Relaxed point defects in BeO2Na2 (Ibam)

Each is one defect in a periodic cell, named by the atoms that it adds and removes. Nearby atoms may have rearranged, and its site needn't be the most stable one. Unless it was free, the lattice is the bulk crystal's, which may come from another functional.

One O vacancy (Be16Na32O31, charge +2), relaxed in r2SCAN:
79
Lattice="10.1053 0 0 5.0526 0 -8.85 5.0526 9.0682 0" pbc="T T T"
Be 12.646 4.532 -7.74
Be 7.612 4.553 -7.746
Be 15.15 9.054 -7.743
Be 9.93 8.848 -7.525
O 14.262 0.84 -6.672
O 6.672 3.672 -6.674
Na 15.868 5.879 -6.651
O 11.061 8.257 -6.673
O 9.218 0.876 -6.631
Na 11.851 1.392 -6.638
Na 9.404 3.189 -6.623
Na 14.404 3.156 -6.606
O 11.748 3.664 -6.638
O 8.511 5.391 -6.639
O 13.54 5.397 -6.637
Na 10.859 5.876 -6.629
Na 13.41 7.675 -6.635
O 16.032 8.189 -6.64
Na 6.944 1.42 -6.493
Na 8.138 7.588 -6.44
Be 5.066 0.032 -5.474
Be 10.106 0.001 -5.543
Be 7.591 4.534 -5.538
Be 12.636 4.533 -5.529
Na 13.377 1.393 -4.462
Na 14.441 5.885 -4.455
Na 11.858 7.674 -4.498
O 9.218 8.21 -4.45
O 5.956 0.875 -4.428
O 11.011 0.874 -4.426
Na 8.326 1.393 -4.394
Na 5.792 3.189 -4.412
Na 10.843 3.187 -4.438
O 8.474 3.659 -4.434
O 13.528 3.659 -4.42
O 6.693 5.408 -4.442
O 11.747 5.408 -4.413
Na 9.386 5.885 -4.398
Na 6.804 7.674 -4.355
O 14.27 8.21 -4.404
Be 10.118 0.031 -3.381
Be 5.051 0.002 -3.31
Be 7.585 4.535 -3.325
Be 12.644 4.533 -3.316
Na 11.991 1.424 -2.361
Na 13.19 7.589 -2.418
O 9.209 0.837 -2.183
O 4.163 0.878 -2.223
Na 6.798 1.392 -2.218
Na 4.349 3.188 -2.228
Na 9.35 3.152 -2.248
O 6.694 3.665 -2.219
O 11.723 3.673 -2.18
O 8.488 5.397 -2.215
O 13.563 5.393 -2.216
Na 5.805 5.877 -2.227
Na 10.815 5.878 -2.206
Na 8.357 7.675 -2.219
O 10.98 8.187 -2.216
O 6.01 8.258 -2.18
Be 14.984 8.848 -1.329
Be 7.591 4.532 -1.115
Be 12.666 4.551 -1.109
Be 10.098 9.054 -1.114
O 5.952 0.848 -0.003
Na 8.252 1.384 -0.006
Na 3.514 1.487 -0.002
Na 5.824 3.185 -0.003
Na 10.769 3.409 -0.002
O 3.449 3.69 -0.001
O 8.498 3.661 -0.003
O 6.691 5.392 -0.002
O 11.78 5.451 -0.004
Na 4.34 5.898 -0.003
Na 9.345 5.968 -0.003
Na 6.86 7.626 0
Na 11.903 7.704 -0.003
O 9.153 8.242 -0.003
O 14.458 8.299 -0.002

One O vacancy (Be16Na32O31, charge +1, atomic moments summing to 0.3 μB), relaxed in r2SCAN:
79
Lattice="10.1053 0 0 5.0526 0 -8.85 5.0526 9.0682 0" pbc="T T T"
Be 12.65 4.54 -7.744
Be 7.614 4.551 -7.742
Be 15.16 9.058 -7.745
Be 9.975 8.933 -7.596
O 14.22 0.823 -6.644
O 9.221 0.873 -6.637
Na 6.895 1.392 -6.57
Na 11.867 1.39 -6.635
Na 14.428 3.146 -6.634
Na 9.39 3.177 -6.628
O 6.691 3.681 -6.648
O 11.748 3.67 -6.64
O 8.511 5.4 -6.631
O 13.549 5.399 -6.641
Na 10.853 5.886 -6.636
Na 15.886 5.891 -6.65
Na 13.381 7.685 -6.65
O 11.004 8.215 -6.65
O 16.049 8.194 -6.636
Na 8.204 7.626 -6.508
Be 5.042 0.009 -5.488
Be 10.102 0 -5.544
Be 7.595 4.54 -5.531
Be 12.648 4.536 -5.536
Na 14.438 5.902 -4.451
Na 11.865 7.684 -4.475
O 5.946 0.869 -4.436
O 11 0.869 -4.419
Na 8.322 1.388 -4.42
Na 13.373 1.388 -4.436
Na 5.795 3.185 -4.423
Na 10.848 3.184 -4.432
O 8.489 3.667 -4.425
O 13.542 3.666 -4.43
O 6.695 5.407 -4.428
O 11.748 5.407 -4.427
Na 9.386 5.905 -4.404
Na 6.81 7.683 -4.38
O 9.199 8.207 -4.424
O 14.253 8.206 -4.43
Be 10.095 0.01 -3.367
Be 5.049 0 -3.31
Be 7.595 4.536 -3.319
Be 12.647 4.54 -3.324
Na 11.948 1.393 -2.286
Na 13.257 7.627 -2.344
O 9.168 0.823 -2.211
O 4.168 0.873 -2.217
Na 6.814 1.389 -2.223
Na 9.374 3.146 -2.22
Na 4.337 3.176 -2.227
O 6.695 3.67 -2.214
O 11.744 3.682 -2.207
O 8.495 5.4 -2.213
O 13.563 5.4 -2.223
Na 5.799 5.886 -2.22
Na 10.831 5.891 -2.207
Na 8.328 7.685 -2.204
O 5.952 8.216 -2.204
O 10.996 8.194 -2.218
Be 15.029 8.933 -1.259
Be 7.597 4.539 -1.11
Be 12.666 4.551 -1.112
Be 10.108 9.058 -1.109
O 5.954 0.86 -0.002
Na 8.271 1.387 -0.003
Na 3.41 1.452 -0.002
Na 5.814 3.183 -0.001
Na 10.841 3.269 -0.003
O 3.469 3.705 -0.002
O 8.499 3.672 -0.002
O 6.695 5.407 -0.002
O 11.767 5.425 -0.002
Na 4.336 5.919 -0.002
Na 9.37 5.931 -0.001
Na 6.852 7.681 -0.002
Na 11.908 7.702 -0.002
O 9.195 8.214 -0.002
O 14.368 8.268 -0.002

One Na vacancy (Be16Na31O32, charge -1), loosely relaxed in r2SCAN:
79
Lattice="10.1053 0 0 5.0526 0 -8.85 5.0526 9.0682 0" pbc="T T T"
O 5.943 0.859 -8.837
O 16.73 5.334 -8.811
O 11.693 5.409 -8.841
Na 16.913 7.632 -8.846
Na 11.888 7.683 -8.849
Be 7.579 4.46 -7.76
Be 10.108 0.01 -7.748
Na 15.144 2.964 -7.745
Be 12.632 4.462 -7.731
Be 10.106 9.067 -7.746
O 14.281 0.868 -6.653
O 13.589 5.333 -6.679
O 8.514 5.413 -6.652
O 9.208 0.859 -6.643
Na 6.905 1.317 -6.614
Na 11.964 1.426 -6.646
Na 9.376 3.152 -6.628
O 6.837 3.604 -6.586
O 11.697 3.675 -6.617
Na 10.87 5.885 -6.634
Na 15.921 5.859 -6.636
Na 13.402 7.634 -6.645
Na 8.321 7.69 -6.641
O 11.017 8.197 -6.636
O 16.062 8.205 -6.641
Be 12.705 4.478 -5.558
Be 5.053 0.009 -5.539
Be 10.115 0.018 -5.537
Be 7.652 4.538 -5.524
Na 5.657 3.191 -4.661
Na 13.394 1.446 -4.471
O 6.702 5.41 -4.453
O 11.771 5.453 -4.451
O 5.955 0.872 -4.429
O 11.012 0.884 -4.434
Na 8.347 1.454 -4.392
Na 10.848 3.204 -4.397
O 8.55 3.718 -4.39
O 13.531 3.706 -4.38
Na 9.39 5.931 -4.413
Na 14.418 5.92 -4.446
Na 6.853 7.713 -4.433
Na 11.909 7.728 -4.429
O 9.195 8.225 -4.427
O 14.267 8.222 -4.427
Be 5.041 0.021 -3.323
Be 10.119 0.021 -3.321
Be 7.582 4.521 -3.319
Be 12.635 4.587 -3.32
Na 6.815 1.457 -2.255
O 6.611 3.714 -2.25
O 11.74 3.705 -2.261
O 4.151 0.882 -2.208
O 9.208 0.873 -2.217
Na 11.876 1.448 -2.174
Na 4.314 3.2 -2.247
O 8.469 5.402 -2.187
O 13.504 5.451 -2.192
Na 5.777 5.929 -2.234
Na 10.849 5.922 -2.198
Na 8.309 7.702 -2.208
Na 13.353 7.725 -2.21
O 5.963 8.227 -2.212
O 10.997 8.223 -2.216
Na 9.526 3.191 -1.962
Be 5.049 0.018 -1.103
Be 10.107 0.012 -1.101
Be 7.506 4.539 -1.118
Be 12.561 4.479 -1.082
O 8.31 3.596 -0.056
O 5.958 0.86 -0.001
Na 8.259 1.307 -0.032
Na 3.201 1.421 -0.004
Na 5.773 3.151 -0.01
O 3.462 3.675 -0.025
Na 9.337 5.848 -0.003
Na 4.289 5.888 -0.007
O 9.202 8.204 -0.001
O 14.252 8.192 -0.006

One Be vacancy (Be15Na32O32, charge -2), loosely relaxed in r2SCAN:
79
Lattice="10.1053 0 0 5.0526 0 -8.85 5.0526 9.0682 0" pbc="T T T"
O 11.028 0.853 -8.821
Na 10.907 3.104 -8.835
O 13.514 3.651 -8.84
O 11.752 5.419 -8.841
Na 14.36 5.964 -8.837
O 14.239 8.215 -8.822
Na 13.776 1.211 -8.593
Na 11.492 7.856 -8.587
Be 7.581 4.535 -7.757
Be 10.106 0 -7.746
Be 12.633 4.535 -7.734
Na 6.439 1.211 -6.905
Na 8.732 7.859 -6.904
O 9.187 0.853 -6.669
Na 9.308 3.106 -6.657
O 6.699 3.651 -6.652
O 8.462 5.418 -6.652
Na 15.959 5.964 -6.657
O 16.077 8.216 -6.668
Na 11.945 1.384 -6.626
Na 14.435 3.212 -6.592
O 11.715 3.688 -6.63
O 13.552 5.38 -6.629
Na 10.83 5.858 -6.591
Na 13.322 7.684 -6.623
O 14.226 1 -6.344
O 11.043 8.07 -6.341
Be 10.107 0.001 -5.581
Be 7.58 4.534 -5.537
Be 12.633 4.535 -5.516
Be 5.057 0.003 -5.437
Na 6.931 7.732 -4.551
O 10.996 0.893 -4.506
Na 8.229 1.334 -4.55
O 14.269 8.177 -4.505
Na 5.819 3.083 -4.445
Na 10.801 3.175 -4.441
O 8.481 3.677 -4.433
O 13.542 3.686 -4.413
O 6.679 5.39 -4.433
O 11.724 5.384 -4.413
Na 14.464 5.896 -4.442
Na 9.339 5.986 -4.445
O 5.987 0.851 -4.279
Na 3.262 1.384 -4.335
Na 11.898 7.686 -4.333
O 9.174 8.22 -4.28
Be 10.106 0.001 -3.405
Be 7.58 4.535 -3.321
Be 12.633 4.535 -3.321
Be 5.054 0 -3.238
O 9.177 0.851 -2.362
O 5.985 8.219 -2.363
Na 11.898 1.386 -2.313
Na 13.368 7.684 -2.31
Na 9.339 3.085 -2.199
Na 4.358 3.17 -2.204
O 6.677 3.68 -2.209
O 11.721 3.688 -2.23
O 8.483 5.39 -2.209
O 13.545 5.381 -2.229
Na 10.801 5.899 -2.206
Na 5.822 5.986 -2.199
O 4.167 0.891 -2.136
Na 6.934 1.336 -2.09
Na 8.226 7.731 -2.092
O 10.995 8.178 -2.136
Be 15.162 9.066 -1.204
Be 5.056 0 -1.058
Be 7.58 4.535 -1.106
Be 12.632 4.535 -1.127
O 0.939 0.997 -0.299
O 14.226 8.068 -0.299
Na 10.827 3.21 -0.053
Na 4.335 5.855 -0.051
Na 3.215 1.379 -0.015
O 3.445 3.687 -0.013
O 11.715 5.381 -0.013
Na 11.948 7.689 -0.013

One Be vacancy (Be15Na32O32, charge -1, atomic moments summing to 0.8 μB), loosely relaxed in r2SCAN:
79
Lattice="10.1053 0 0 5.0526 0 -8.85 5.0526 9.0682 0" pbc="T T T"
O 11.032 0.849 -8.828
Na 10.904 3.109 -8.84
O 13.518 3.645 -8.84
O 11.747 5.423 -8.839
Na 14.359 5.962 -8.841
O 14.234 8.221 -8.83
Na 13.692 1.238 -8.642
Na 11.565 7.826 -8.639
Be 7.582 4.535 -7.756
Be 10.106 0 -7.747
Be 12.635 4.534 -7.739
Na 6.528 1.25 -6.854
Na 8.635 7.822 -6.864
O 9.184 0.848 -6.663
Na 9.309 3.109 -6.652
O 6.698 3.649 -6.652
O 8.464 5.422 -6.652
Na 15.956 5.959 -6.654
O 16.08 8.22 -6.662
Na 11.92 1.386 -6.628
Na 14.455 3.234 -6.597
O 11.723 3.679 -6.632
O 13.546 5.386 -6.632
Na 10.811 5.833 -6.597
Na 13.351 7.679 -6.629
O 14.265 0.977 -6.394
O 11.004 8.087 -6.389
Be 10.107 0.001 -5.57
Be 7.581 4.535 -5.536
Be 12.634 4.533 -5.52
Be 5.055 -0.001 -5.426
O 10.993 0.896 -4.485
Na 8.249 1.342 -4.526
Na 6.91 7.726 -4.527
O 14.272 8.173 -4.485
Na 13.36 1.398 -4.352
Na 5.832 3.097 -4.424
Na 10.8 3.184 -4.439
O 8.48 3.675 -4.432
O 13.544 3.681 -4.417
O 6.683 5.394 -4.432
O 11.727 5.39 -4.418
Na 14.469 5.886 -4.44
Na 9.335 5.974 -4.426
O 5.991 0.843 -4.318
Na 11.908 7.674 -4.347
O 9.167 8.229 -4.318
Be 10.106 0.002 -3.395
Be 5.054 0.002 -3.251
Be 7.582 4.535 -3.319
Be 12.635 4.534 -3.32
O 9.176 0.84 -2.323
Na 11.908 1.394 -2.295
Na 13.36 7.674 -2.293
O 5.985 8.231 -2.321
O 4.172 0.893 -2.157
Na 9.34 3.094 -2.215
Na 4.358 3.181 -2.203
O 6.68 3.679 -2.207
O 11.726 3.677 -2.223
O 8.481 5.392 -2.207
O 13.542 5.388 -2.224
Na 10.804 5.885 -2.206
Na 5.823 5.978 -2.215
O 10.99 8.176 -2.157
Na 6.923 1.344 -2.114
Na 8.24 7.724 -2.112
Be 10.104 0 -1.206
Be 5.055 0.001 -1.068
Be 7.58 4.535 -1.103
Be 12.633 4.535 -1.123
O 0.901 0.986 -0.255
O 14.254 8.082 -0.259
Na 3.236 1.384 -0.018
Na 10.817 3.226 -0.044
O 3.44 3.681 -0.012
O 11.721 5.389 -0.012
Na 4.34 5.847 -0.047
Na 11.927 7.686 -0.016

One interstitial O atom (Be16Na32O33, charge -2), loosely relaxed in r2SCAN:
81
Lattice="10.1053 0 0 5.0526 0 -8.85 5.0526 9.0682 0" pbc="T T T"
O 10.902 0.906 -8.838
O 5.837 1.028 -8.809
Na 8.133 1.67 -8.825
Na 10.835 3.182 -8.832
Na 11.828 7.821 -8.84
O 13.832 8.624 -8.463
Be 4.973 0.058 -7.76
Be 12.687 4.554 -7.778
Be 7.631 4.662 -7.797
Be 10.032 0.183 -7.666
Na 18.251 7.69 -7.019
O 6.708 3.785 -6.753
Na 15.819 5.924 -6.842
O 14.043 0.677 -6.693
Na 7.027 1.376 -6.686
O 11.744 3.688 -6.701
O 13.528 5.432 -6.65
Na 10.851 5.944 -6.707
O 11.009 8.237 -6.717
O 15.985 8.205 -6.702
Na 11.928 1.385 -6.636
Na 14.497 2.873 -6.558
Na 9.378 3.287 -6.605
O 8.512 5.488 -6.642
Na 13.466 7.747 -6.555
O 9.405 1.107 -6.404
Be 5.081 0.056 -5.555
Be 12.621 4.496 -5.576
Be 7.566 4.597 -5.59
Be 10.22 0.056 -5.491
O 5.796 1.281 -4.886
Na 11.968 7.546 -4.727
Na 6.989 7.671 -4.75
Na 10.833 2.967 -4.496
Na 5.771 3.349 -4.497
O 8.436 3.7 -4.476
O 13.513 3.663 -4.46
O 11.685 5.33 -4.483
O 6.671 5.454 -4.476
Na 9.407 5.85 -4.46
Na 14.463 5.905 -4.498
O 14.446 8.193 -4.452
O 11.306 0.741 -4.405
O 9.497 8.095 -4.344
Na 8.029 1.104 -4.165
Na 3.526 1.265 -4.231
Be 7.56 4.532 -3.366
Be 12.611 4.537 -3.377
Be 10.29 0.007 -3.346
Be 10.39 8.315 -3.003
O 11.866 8.567 -2.898
Na 8.03 7.7 -2.529
Na 13.675 7.677 -2.354
O 9.466 1.008 -2.314
Na 6.219 1.472 -2.301
Na 9.338 3.198 -2.285
O 8.419 5.354 -2.284
O 13.572 5.42 -2.31
Na 5.817 5.918 -2.267
Na 11.851 1.48 -2.199
Na 4.253 3.239 -2.229
O 6.601 3.697 -2.245
O 11.738 3.743 -2.197
Na 10.809 5.845 -2.244
O 5.944 8.181 -2.151
O 3.925 1.051 -1.982
O 9.935 7.714 -1.647
Be 10.124 0.114 -1.132
Be 7.561 4.548 -1.149
Be 12.674 4.65 -1.144
Be 4.515 0.004 -0.94
Na 11.842 7.918 -0.512
Na 8.197 1.374 -0.219
Na 9.168 6.293 -0.159
O 8.461 3.689 -0.052
O 11.819 5.545 -0.055
Na 4.372 6.011 -0.082
O 14.253 8.266 -0.116
Na 10.751 3.347 -0.014
O 3.51 3.841 -0.025
O 6.71 5.457 -0.035

One interstitial O atom (Be16Na32O33, charge -1, atomic moments summing to 0.9 μB), relaxed in r2SCAN:
81
Lattice="10.1053 0 0 5.0526 0 -8.85 5.0526 9.0682 0" pbc="T T T"
O 10.956 0.874 -8.817
Na 10.821 3.217 -8.809
Na 15.842 3.22 -8.823
O 11.751 5.443 -8.848
Na 16.964 7.719 -8.843
O 14.067 8.334 -8.718
Be 12.688 4.54 -7.758
Be 7.608 4.561 -7.766
Be 10.006 9.024 -7.827
Be 10.048 0.045 -7.702
O 13.97 0.669 -6.841
Na 6.917 1.361 -6.755
O 6.731 3.72 -6.678
O 11.749 3.667 -6.669
O 8.54 5.407 -6.663
Na 10.823 5.881 -6.725
Na 15.846 5.869 -6.663
Na 8.245 7.62 -6.667
O 10.929 8.2 -6.72
O 15.998 8.172 -6.66
O 9.236 0.932 -6.568
Na 11.847 1.365 -6.637
Na 9.366 3.182 -6.612
O 13.542 5.405 -6.638
Na 13.389 7.716 -6.634
Na 14.462 2.937 -6.523
Be 4.907 0.072 -5.667
Be 12.631 4.522 -5.555
Be 7.612 4.567 -5.561
Be 10.12 0.001 -5.514
O 5.485 1.417 -5.137
Na 11.81 7.571 -4.701
O 11.686 5.369 -4.459
O 6.718 5.47 -4.465
Na 6.882 7.742 -4.452
O 11.062 0.862 -4.44
Na 8.279 1.389 -4.404
Na 10.857 3.131 -4.444
Na 5.805 3.345 -4.393
O 8.487 3.717 -4.418
O 13.516 3.701 -4.425
Na 9.379 5.944 -4.441
Na 14.418 5.937 -4.426
O 9.29 8.229 -4.427
O 14.339 8.177 -4.431
Na 3.328 1.367 -4.338
O 6.562 0.339 -3.646
Be 10.144 0.006 -3.336
Be 12.621 4.546 -3.345
Be 7.589 4.606 -3.327
Be 10.221 8.907 -3.172
Na 13.089 7.918 -2.394
O 13.492 5.439 -2.254
O 4.17 0.874 -2.17
O 9.272 0.91 -2.245
Na 11.885 1.385 -2.208
Na 4.295 3.167 -2.243
Na 9.365 3.176 -2.235
O 11.736 3.666 -2.215
O 6.619 3.788 -2.226
O 8.48 5.424 -2.223
Na 10.816 5.793 -2.242
Na 5.74 6.002 -2.237
Na 8.302 7.706 -2.23
O 6.025 8.245 -2.236
Na 6.772 1.588 -1.976
O 10.67 7.904 -1.911
Be 10.101 0.004 -1.168
Be 7.56 4.597 -1.12
Be 12.633 4.56 -1.126
Be 9.981 9.036 -1.013
Na 4.299 5.938 -0.09
Na 9.385 6.077 -0.09
O 14.257 8.158 -0.147
O 0.827 0.909 -0.009
Na 3.228 1.447 -0.031
Na 8.32 1.373 -0.032
O 3.461 3.706 -0.035
O 8.465 3.681 -0.046
O 11.745 5.409 -0.006
Na 6.802 7.741 -0.003

One interstitial Na atom (Be16Na33O32, charge +1), loosely relaxed in r2SCAN:
81
Lattice="10.1053 0 0 5.0526 0 -8.85 5.0526 9.0682 0" pbc="T T T"
O 6.001 0.808 -8.826
Na 8.368 1.329 -8.841
Na 10.904 3.099 -8.841
O 8.538 3.613 -8.837
O 13.578 3.605 -8.841
O 11.787 5.342 -8.84
O 16.851 5.354 -8.846
Na 9.419 5.867 -8.846
Na 11.96 7.63 -8.845
O 14.322 8.157 -8.824
Be 7.653 4.466 -7.749
Be 12.678 4.499 -7.747
Be 10.159 8.984 -7.736
Be 15.223 9.046 -7.736
Na 14.28 2.879 -6.823
Na 16.156 6.089 -6.841
O 14.289 0.738 -6.617
O 9.261 0.837 -6.637
Na 6.901 1.3 -6.643
Na 11.933 1.323 -6.613
Na 9.454 3.099 -6.636
O 6.73 3.61 -6.623
O 11.799 3.621 -6.628
O 8.53 5.337 -6.63
O 13.595 5.357 -6.624
Na 10.878 5.858 -6.644
Na 8.396 7.637 -6.615
Na 13.425 7.667 -6.642
O 11.064 8.126 -6.636
O 16.144 8.228 -6.615
Be 7.676 4.485 -5.519
Be 12.652 4.478 -5.521
Na 15.217 4.494 -5.492
Be 10.162 8.973 -5.519
Be 15.215 9.065 -5.518
O 6.036 0.742 -4.422
O 11.063 0.842 -4.399
Na 3.314 1.299 -4.398
Na 8.399 1.316 -4.418
Na 10.873 3.105 -4.394
O 8.53 3.615 -4.411
O 13.581 3.599 -4.412
O 11.8 5.342 -4.409
O 6.755 5.365 -4.409
Na 9.448 5.863 -4.399
Na 11.922 7.645 -4.424
Na 6.9 7.668 -4.402
O 9.261 8.127 -4.402
O 14.286 8.229 -4.422
Na 6.098 2.869 -4.222
Na 14.216 6.099 -4.22
Be 7.663 4.5 -3.29
Be 12.671 4.458 -3.287
Be 10.164 8.989 -3.303
Be 15.21 9.048 -3.302
O 4.217 0.806 -2.21
O 9.257 0.819 -2.185
Na 6.916 1.289 -2.155
Na 11.959 1.326 -2.191
Na 4.365 3.105 -2.185
Na 9.429 3.098 -2.185
O 6.749 3.61 -2.196
O 11.787 3.615 -2.198
O 8.546 5.341 -2.198
O 13.581 5.351 -2.194
Na 5.86 5.859 -2.189
Na 10.903 5.865 -2.19
Na 8.358 7.631 -2.199
Na 13.404 7.681 -2.157
O 11.066 8.145 -2.19
O 6 8.156 -2.212
Be 7.636 4.472 -1.093
Be 12.692 4.487 -1.092
Be 10.156 9.012 -1.094
Be 15.222 9.014 -1.094
O 6.013 0.82 -0.002
Na 8.354 1.287 -0.021
Na 10.916 3.109 -0.012
Na 9.403 5.861 -0.021
Na 11.971 7.682 -0.027
O 14.308 8.146 -0.001

One interstitial Be atom (Be17Na32O32, charge +2), loosely relaxed in r2SCAN:
81
Lattice="10.1053 0 0 5.0526 0 -8.85 5.0526 9.0682 0" pbc="T T T"
O 5.944 0.854 -8.823
Na 8.286 1.356 -8.835
Na 10.81 3.133 -8.827
O 8.385 3.671 -8.767
O 11.819 5.388 -8.77
Na 9.391 5.928 -8.815
Na 11.926 7.703 -8.833
O 14.271 8.21 -8.822
Be 12.704 4.442 -7.805
Be 7.496 4.614 -7.796
Be 10.115 0.071 -7.746
Be 10.098 8.996 -7.746
Na 14.308 2.838 -6.889
Na 16.013 6.23 -6.889
O 9.2 0.955 -6.653
O 11.015 8.111 -6.653
O 14.236 0.721 -6.621
Na 6.784 1.358 -6.626
Na 11.921 1.377 -6.638
Na 9.303 3.206 -6.606
O 11.944 3.695 -6.609
O 8.271 5.371 -6.609
Na 10.912 5.861 -6.604
Na 8.294 7.689 -6.632
Na 13.429 7.712 -6.621
O 16.085 8.347 -6.621
O 6.24 3.753 -6.497
O 13.98 5.315 -6.489
Be 10.109 0.119 -5.53
Be 7.354 4.532 -5.533
Be 12.862 4.535 -5.532
Be 15.16 4.532 -5.526
Be 10.107 8.947 -5.531
O 13.972 3.746 -4.57
O 6.245 5.313 -4.562
Na 10.913 3.203 -4.462
O 8.27 3.697 -4.455
O 11.942 5.371 -4.455
Na 9.303 5.863 -4.458
O 5.981 0.719 -4.443
O 11.017 0.955 -4.408
Na 3.319 1.354 -4.439
Na 8.295 1.378 -4.428
Na 11.921 7.688 -4.426
Na 16.895 7.706 -4.435
O 9.197 8.11 -4.408
O 14.234 8.346 -4.442
Na 5.904 2.836 -4.174
Na 14.311 6.225 -4.172
Be 10.1 0.067 -3.318
Be 7.497 4.454 -3.266
Be 12.706 4.62 -3.262
Be 10.114 8.998 -3.319
Na 9.393 3.139 -2.252
O 11.82 3.674 -2.294
O 8.386 5.397 -2.293
O 4.167 0.856 -2.239
O 9.211 0.887 -2.189
Na 6.855 1.316 -2.17
Na 11.927 1.356 -2.224
Na 4.296 3.147 -2.161
O 6.634 3.652 -2.158
O 13.572 5.413 -2.154
Na 5.801 5.919 -2.151
Na 10.811 5.929 -2.243
Na 8.285 7.713 -2.223
Na 13.359 7.747 -2.165
O 5.942 8.208 -2.238
O 11.003 8.177 -2.189
Be 7.579 4.513 -1.11
Be 12.629 4.551 -1.104
Be 10.089 9.067 -1.106
Be 15.179 9.066 -1.105
Na 10.854 3.143 -0.058
O 8.521 3.648 -0.059
O 11.687 5.416 -0.055
Na 9.355 5.919 -0.051
O 5.955 0.887 -0.025
Na 8.306 1.311 -0.049
Na 11.906 7.752 -0.047
O 14.259 8.176 -0.024

O in place of one Na atom (Be16Na31O33, charge -1), loosely relaxed in r2SCAN:
80
Lattice="10.1053 0 0 5.0526 0 -8.85 5.0526 9.0682 0" pbc="T T T"
Be 10.084 0.024 -7.752
Be 7.54 4.489 -7.759
Be 12.571 4.506 -7.74
Be 10.034 8.926 -7.686
Na 14.813 3.173 -7.248
O 14.251 0.829 -6.685
O 9.183 0.898 -6.657
Na 6.794 1.443 -6.695
Na 11.907 1.447 -6.656
O 13.572 5.378 -6.711
Na 9.357 3.205 -6.614
O 11.682 3.706 -6.591
O 8.5 5.465 -6.642
Na 10.817 5.883 -6.627
Na 15.924 5.904 -6.638
Na 8.232 7.684 -6.586
Na 13.365 7.686 -6.634
O 10.967 8.161 -6.602
O 16.026 8.232 -6.628
O 6.776 3.716 -6.538
Be 12.705 4.527 -5.564
Be 5.021 0.024 -5.519
Be 10.07 0.053 -5.539
Be 7.639 4.613 -5.511
Na 13.373 1.501 -4.455
Na 5.764 3.243 -4.511
O 11.803 5.489 -4.455
Na 14.448 5.969 -4.452
O 5.922 0.902 -4.435
O 10.976 0.903 -4.421
Na 8.321 1.502 -4.397
O 8.549 3.754 -4.416
O 13.602 3.753 -4.44
O 6.75 5.49 -4.401
Na 9.398 5.969 -4.404
Na 11.88 7.757 -4.446
Na 16.932 7.759 -4.409
O 9.155 8.263 -4.415
O 14.208 8.265 -4.441
Na 10.815 3.243 -4.344
Be 10.074 0.026 -3.337
Be 5.017 0.053 -3.316
Be 7.654 4.527 -3.291
Be 12.693 4.612 -3.345
O 6.63 3.706 -2.265
O 11.83 3.715 -2.317
Na 13.285 7.684 -2.269
O 5.915 8.162 -2.253
O 9.199 0.829 -2.17
O 4.131 0.898 -2.197
Na 6.856 1.445 -2.201
Na 11.848 1.442 -2.161
Na 4.304 3.206 -2.238
O 13.554 5.465 -2.214
Na 5.766 5.885 -2.231
Na 10.874 5.906 -2.22
Na 8.312 7.686 -2.221
O 10.973 8.232 -2.227
O 8.519 5.378 -2.144
Na 9.762 3.174 -1.605
Be 15.087 8.926 -1.169
Be 5.032 0.024 -1.103
Be 7.517 4.505 -1.116
Be 12.591 4.486 -1.094
O 0.926 0.572 -0.003
O 5.957 0.858 -0.003
Na 8.352 1.343 -0.002
Na 3.233 1.487 -0.002
O 11.101 2.062 -0.002
Na 5.764 3.155 -0.002
O 8.244 3.588 -0.002
O 3.479 3.723 -0.002
O 6.615 5.406 -0.003
O 11.671 5.351 -0.004
Na 4.284 5.882 -0.004
Na 9.357 5.853 -0.001
Na 6.897 7.598 -0.004
Na 11.864 7.656 -0.002
O 14.225 8.135 -0.003
O 9.193 8.207 -0.002

O in place of one Na atom (Be16Na31O33, charge -3), relaxed in r2SCAN:
80
Lattice="10.1053 0 0 5.0526 0 -8.85 5.0526 9.0682 0" pbc="T T T"
Be 6.912 3.904 -7.943
Be 12.372 4.457 -7.78
Be 10.253 8.82 -7.755
Be 10.15 0.001 -7.748
Na 12.086 1.475 -6.905
Na 14.575 3.321 -6.91
Na 6.71 1.477 -6.837
O 13.406 5.405 -6.808
O 9.225 0.899 -6.679
O 14.404 0.856 -6.701
Na 9.21 3.312 -6.671
Na 10.739 5.923 -6.654
Na 16.26 6.001 -6.708
O 11.57 3.686 -6.595
Na 13.394 7.727 -6.644
Na 8.394 7.77 -6.594
O 16.122 8.268 -6.62
O 11.048 8.13 -6.524
O 6.758 3.711 -6.406
O 8.575 5.609 -6.316
Be 12.592 4.562 -5.613
Be 5.11 0.046 -5.51
Be 10.149 0.105 -5.549
Be 7.669 4.673 -5.426
O 13.563 3.729 -4.587
Na 14.509 5.968 -4.597
Na 10.811 3.212 -4.454
O 11.748 5.485 -4.523
O 14.269 8.309 -4.471
O 5.994 0.921 -4.425
O 11.043 0.922 -4.433
Na 8.277 1.464 -4.444
Na 13.322 1.46 -4.402
Na 5.75 3.209 -4.403
Na 6.906 7.734 -4.432
Na 11.964 7.738 -4.421
O 9.216 8.31 -4.382
O 8.514 3.731 -4.265
O 6.69 5.478 -4.341
Na 9.456 5.968 -4.263
Be 12.719 4.679 -3.432
Be 10.165 0.049 -3.342
Be 5.1 0.11 -3.305
Be 7.535 4.564 -3.245
O 11.799 3.732 -2.451
O 13.627 5.613 -2.542
O 6.513 3.688 -2.262
Na 13.449 7.776 -2.257
O 5.997 8.134 -2.329
O 4.178 0.905 -2.174
O 9.355 0.864 -2.153
Na 4.151 3.314 -2.18
Na 5.684 5.925 -2.206
Na 11.206 6.017 -2.159
Na 8.343 7.734 -2.213
O 11.074 8.275 -2.235
O 8.342 5.413 -2.051
Na 11.733 1.513 -1.989
Na 9.514 3.333 -1.951
Na 7.035 1.479 -1.941
Be 5.101 0.004 -1.106
Be 7.314 4.461 -1.077
Be 15.307 8.818 -1.095
Be 11.949 3.941 -0.914
O 1.13 0.373 0
O 5.951 0.832 0.001
Na 3.223 1.221 -0.004
Na 9.221 1.661 0
Na 5.603 3.047 -0.003
O 10.89 3.143 -0.007
O 3.26 3.457 0
O 8.021 3.498 -0.006
O 6.36 5.296 -0.002
O 11.717 5.442 -0.012
Na 9.45 5.554 -0.004
Na 3.894 5.658 -0.003
Na 7.04 7.372 -0.01
Na 11.962 7.739 -0.003
O 14.296 8.044 -0.002
O 9.286 8.129 -0.004
